Relaxed crystal structures

IrSi3As3 (Cm), relaxed in r2SCAN+rVV10:
{"group": "Cm", "cell": {"a": 6.865, "b": 7.485, "c": 5.705, "beta": 118.48}, "sites": [["Ir", "2a", 0, 0, 0], ["Si", "4b", 0.0703, 0.2132, 0.3304], ["As", "4b", 0.9405, 0.2278, 0.6427], ["As", "2a", 0.4303, 0, 0.1341], ["Si", "2a", 0.6143, 0, 0.8619]]}

RhSi3As3 (Cm), relaxed in r2SCAN+rVV10:
{"group": "Cm", "cell": {"a": 6.889, "b": 7.45, "c": 5.725, "beta": 118.86}, "sites": [["Rh", "2a", 0, 0, 0], ["Si", "4b", 0.0692, 0.2118, 0.3312], ["As", "4b", 0.9404, 0.2275, 0.6427], ["As", "2a", 0.4307, 0, 0.1316], ["Si", "2a", 0.6153, 0, 0.8641]]}

RhSi3SbAs2 (Cm), relaxed in r2SCAN+rVV10:
{"group": "Cm", "cell": {"a": 7.043, "b": 7.608, "c": 5.831, "beta": 119.26}, "sites": [["Rh", "2a", 0, 0, 0], ["Si", "4b", 0.0769, 0.199, 0.3403], ["As", "4b", 0.9444, 0.2272, 0.6438], ["Sb", "2a", 0.4263, 0, 0.1291], ["Si", "2a", 0.6216, 0, 0.8499]]}

RhGeSi2As3 (P1), relaxed in r2SCAN+rVV10:
{"group": "P1", "cell": {"a": 5.122, "b": 5.105, "c": 5.764, "alpha": 108.78, "beta": 109.31, "gamma": 94.65}, "sites": [["Rh", "1a", 0, 0, 0], ["Ge", "1a", 0.8565, 0.2873, 0.34], ["Si", "1a", 0.2789, 0.8625, 0.3348], ["As", "1a", 0.7051, 0.1715, 0.6529], ["As", "1a", 0.1726, 0.7268, 0.653], ["As", "1a", 0.4226, 0.4392, 0.1338], ["Si", "1a", 0.6145, 0.621, 0.8701]]}

PtSi4As2 (Cm), relaxed in r2SCAN+rVV10:
{"group": "Cm", "cell": {"a": 6.871, "b": 7.429, "c": 5.76, "beta": 118.55}, "sites": [["Pt", "2a", 0, 0, 0], ["Si", "4b", 0.0649, 0.2223, 0.3259], ["As", "4b", 0.9364, 0.2266, 0.6362], ["Si", "2a", 0.4105, 0, 0.1252], ["Si", "2a", 0.5952, 0, 0.8637]]}
